Relaxed surfaces of MnPdGe (P-62m)

Miller indices refer to the conventional cell with roughly a = 6.9 Å, c = 3.2 Å. A slab's termination, or an adsorbate's site, needn't be the most stable one. Unless it was free, the lattice is the bulk crystal's, which may come from another functional.

A (10-11) slab (12 Ge, 12 Mn and 12 Pd atoms, net moment 46.2 μB), relaxed in r2SCAN with the first 14 atoms held:
36
Lattice="7.0902 0 0 3.5451 6.8776 0 0 0 25.0081" pbc="T T F"
Pd 1.034 0.495 10.713
Ge 3.545 0.266 10.828
Mn 2.684 2.791 11.289
Ge 7.09 2.791 11.289
Ge 3.545 5.316 11.75
Pd 8.124 5.088 11.865
Mn 5.748 0.716 12.336
Pd 5.022 3.489 12.672
Mn 5.748 6.262 13.008
Pd 1.034 1.89 13.479
Ge 3.545 1.662 13.594
Mn 2.684 4.187 14.055
Ge 7.09 4.187 14.055
Ge 3.545 6.712 14.516
Pd 5.1 0.617 7.471
Mn 5.696 3.402 7.647
Ge 7.049 5.68 7.96
Pd 4.581 5.959 8.116
Ge 7.281 1.398 8.173
Mn 2.765 1.333 8.505
Ge 3.454 3.818 8.743
Pd 8.07 3.615 9.104
Mn 9.298 6.098 9.556
Pd 5.05 2.106 9.991
Mn 5.741 4.86 10.238
Pd 8.087 6.441 14.603
Mn 5.725 2.134 15.034
Pd 5.034 4.889 15.404
Mn 2.176 0.784 15.871
Pd 8.125 3.304 16.196
Ge 3.486 3.126 16.638
Mn 9.76 5.592 16.784
Ge 7.072 5.604 17.016
Pd 4.616 0.965 17.148
Ge 7.09 1.162 17.224
Mn 5.811 3.448 17.581

A (30-32) slab (27 Ge, 27 Mn and 27 Pd atoms, net moment 105.7 μB), relaxed in r2SCAN with the first 27 atoms held:
81
Lattice="7.0902 0 0 0 15.4013 0 0 0 24.4966" pbc="T T F"
Mn 5.748 7.463 10.846
Pd 4.579 10.012 10.859
Pd 5.022 4.674 11.013
Ge 0 9.808 11.013
Ge 3.545 12.375 11.013
Mn 6.229 12.375 11.013
Ge 0 14.942 11.013
Mn 5.748 1.886 11.181
Pd 4.579 14.738 11.168
Mn 2.203 0.697 12.081
Pd 1.034 3.246 12.094
Ge 3.545 3.042 12.248
Ge 0 5.609 12.248
Mn 2.684 5.609 12.248
Ge 3.545 8.176 12.248
Pd 1.477 13.31 12.248
Pd 1.034 7.972 12.403
Mn 2.203 10.522 12.416
Mn 5.748 9.332 13.316
Pd 4.579 11.882 13.329
Ge 0 1.41 13.484
Pd 5.022 6.544 13.484
Ge 0 11.678 13.484
Ge 3.545 14.245 13.484
Mn 6.229 14.245 13.484
Pd 4.579 1.206 13.638
Mn 5.748 3.756 13.651
Ge 7.065 1.883 7.233
Mn 2.659 1.884 7.349
Ge 3.536 4.544 7.298
Mn 2.194 12.431 7.345
Ge 3.54 14.786 7.35
Pd 1.067 15.015 7.385
Mn 2.202 6.789 7.495
Pd 1.633 9.464 7.632
Pd 1.095 4.13 7.652
Ge 6.941 7.834 8.175
Ge 3.749 10.531 8.163
Mn 5.701 5.573 8.323
Ge 7.021 13.022 8.38
Pd 5.008 2.839 8.47
Pd 4.487 8.187 8.505
Mn 6.32 10.451 8.51
Mn 5.728 0.03 8.61
Pd 4.559 12.872 8.724
Ge 3.572 1.136 9.715
Pd 1.034 1.399 9.683
Ge 3.515 6.233 9.724
Mn 2.175 14.215 9.665
Mn 2.684 3.709 9.814
Ge 7.04 3.71 9.771
Pd 1.497 11.463 9.828
Pd 0.946 6.126 9.877
Mn 2.192 8.63 9.981
Mn 2.192 2.589 14.515
Pd 0.946 5.092 14.62
Mn 2.684 7.509 14.683
Ge 7.04 7.508 14.726
Pd 1.497 15.156 14.668
Ge 3.515 4.986 14.773
Pd 1.034 9.819 14.814
Ge 3.572 10.082 14.782
Mn 2.175 12.405 14.831
Pd 4.559 13.747 15.773
Mn 5.728 11.188 15.887
Mn 6.32 0.767 15.987
Pd 4.487 3.032 15.992
Pd 5.008 8.38 16.026
Ge 7.021 13.598 16.117
Mn 5.701 5.645 16.173
Ge 3.749 0.687 16.334
Ge 6.941 3.384 16.322
Pd 1.095 7.088 16.845
Pd 1.633 1.754 16.865
Mn 2.202 4.429 17.001
Mn 2.659 9.334 17.148
Pd 1.067 11.604 17.111
Ge 3.54 11.833 17.146
Ge 3.536 6.674 17.198
Mn 2.194 14.189 17.152
Ge 7.065 9.335 17.263

A (20-21) slab (15 Ge, 15 Mn and 15 Pd atoms, net moment 57.7 μB), relaxed in r2SCAN with the first 16 atoms held:
45
Lattice="7.0902 0 0 3.5451 8.7234 0 0 0 24.6231" pbc="T T F"
Mn 2.684 4.401 10.411
Ge 7.09 4.401 10.411
Pd 1.034 2.041 10.593
Ge 3.545 1.86 10.775
Mn 5.748 8.238 10.941
Pd 5.022 5.502 11.502
Mn 5.748 2.765 12.062
Ge 7.09 0.42 12.228
Pd 4.579 0.239 12.41
Mn 2.684 6.602 12.592
Ge 7.09 6.602 12.592
Pd 8.124 4.241 12.773
Ge 3.545 4.061 12.955
Mn 2.203 1.715 13.122
Pd 5.022 7.702 13.682
Mn 5.748 4.966 14.243
Pd 5.208 0.866 7.488
Ge 3.567 4.714 7.821
Mn 9.344 6.977 7.754
Ge 7.188 2.187 8.02
Mn 2.787 2.051 8.235
Pd 8.211 4.429 8.229
Ge 6.916 8.112 8.189
Pd 4.479 8.609 8.505
Mn 5.648 5.962 8.727
Pd 5.084 3.271 9.254
Mn 5.715 0.529 9.938
Ge 3.516 6.927 10.078
Pd 8.037 6.757 10.159
Ge 7.125 2.597 14.401
Pd 4.587 2.44 14.564
Mn 6.254 0.086 14.775
Ge 3.466 0.153 14.768
Pd 7.999 6.522 14.973
Ge 3.484 6.255 15.076
Mn 2.037 3.977 15.455
Pd 1.494 1.247 16.006
Mn 5.601 7.244 16.471
Pd 4.508 4.647 16.648
Pd 4.614 0.185 16.917
Mn 6.243 2.472 16.893
Ge 7.026 5.023 16.895
Ge 3.496 2.424 17.057
Mn 9.288 6.354 17.342
Ge 3.507 8.551 17.399
